Relaxed structures: P63mc CdBr2(0001) [4H polytype] on R-3m RbYS2(0001)

2 cells of CdBr2(0001) on 2 of RbYS2(0001), with [11-20] along [11-20]; the film is strained by +1.4% and +1.4% in the plane and −1.2% along its normal. The learned potential PET-MAD placed the film on the substrate, for up to three pairs of terminations. DFT then relaxed up to 6 Å on each side of the interface, with the rest of the substrate held and the rest of the film rigid, and the same atoms of each slab alone.

The interface (16 Br, 8 Cd, 6 Rb, 12 S and 6 Y atoms), relaxed in r2SCAN+rVV10:
48
Lattice="-2.0237 3.5052 0 -6.0712 -3.5052 0 0 0 60.48" pbc="T T F"
Rb -4.074 -0.015 6.862
S -6.068 -1.164 8.935
S -2.036 -1.173 8.91
Y -4.071 -2.348 10.411
Y -2.012 1.175 10.368
S -4.036 0.01 11.875
S -0.017 -0.007 11.874
Rb -6.071 -1.168 14.183
Rb -2.024 -1.168 14.183
S -4.047 -2.337 16.515
S -2.024 1.168 16.515
Y -4.047 0 17.991
Y 0 0 17.991
S -6.071 -1.168 19.468
S -2.024 -1.168 19.468
Rb -4.047 -2.337 21.8
Rb -2.024 1.168 21.8
S -8.081 0.007 24.118
S -4.056 -0.006 24.117
Y -6.087 -1.179 25.62
Y -4.029 2.347 25.583
S -2.026 1.166 27.048
S -6.062 1.172 27.066
Rb -4.03 0.008 29.118
Br -6.018 1.19 31.941
Br -1.964 1.193 31.935
Cd -6.024 -1.151 33.523
Cd -3.979 2.366 33.499
Br -8.034 0.024 35.039
Br -3.989 0.023 35.019
Br -6.006 1.192 38.157
Br -1.959 1.192 38.157
Cd -8.031 0.024 39.7
Cd -3.984 0.024 39.7
Br -6.007 -1.145 41.246
Br -3.983 2.36 41.246
Br -6.012 1.188 44.393
Br -1.964 1.188 44.393
Cd -6.01 -1.15 45.934
Cd -3.986 2.355 45.934
Br -8.035 0.02 47.475
Br -3.987 0.02 47.475
Br -6.014 1.184 50.604
Br -1.966 1.184 50.604
Cd -8.038 0.018 52.138
Cd -3.991 0.018 52.138
Br -6.014 -1.152 53.671
Br -3.99 2.353 53.671

The strained slab of P63mc CdBr2(0001) [4H polytype] alone (16 Br and 8 Cd atoms), relaxed in r2SCAN+rVV10:
24
Lattice="-2.0237 3.5052 0 -6.0712 -3.5052 0 0 0 35.84" pbc="T T F"
Br -6 1.187 7.058
Br -1.954 1.188 7.057
Cd -6 -1.147 8.594
Cd -3.976 2.359 8.595
Br -8.021 0.019 10.127
Br -3.975 0.019 10.127
Br -5.994 1.191 13.269
Br -1.946 1.191 13.269
Cd -8.019 0.024 14.812
Cd -3.971 0.024 14.812
Br -5.994 -1.145 16.358
Br -3.97 2.36 16.358
Br -5.999 1.188 19.505
Br -1.952 1.188 19.505
Cd -5.998 -1.15 21.046
Cd -3.974 2.355 21.046
Br -8.022 0.019 22.588
Br -3.975 0.019 22.588
Br -6.001 1.184 25.716
Br -1.954 1.184 25.716
Cd -8.026 0.018 27.25
Cd -3.978 0.018 27.25
Br -6.002 -1.152 28.783
Br -3.978 2.353 28.783
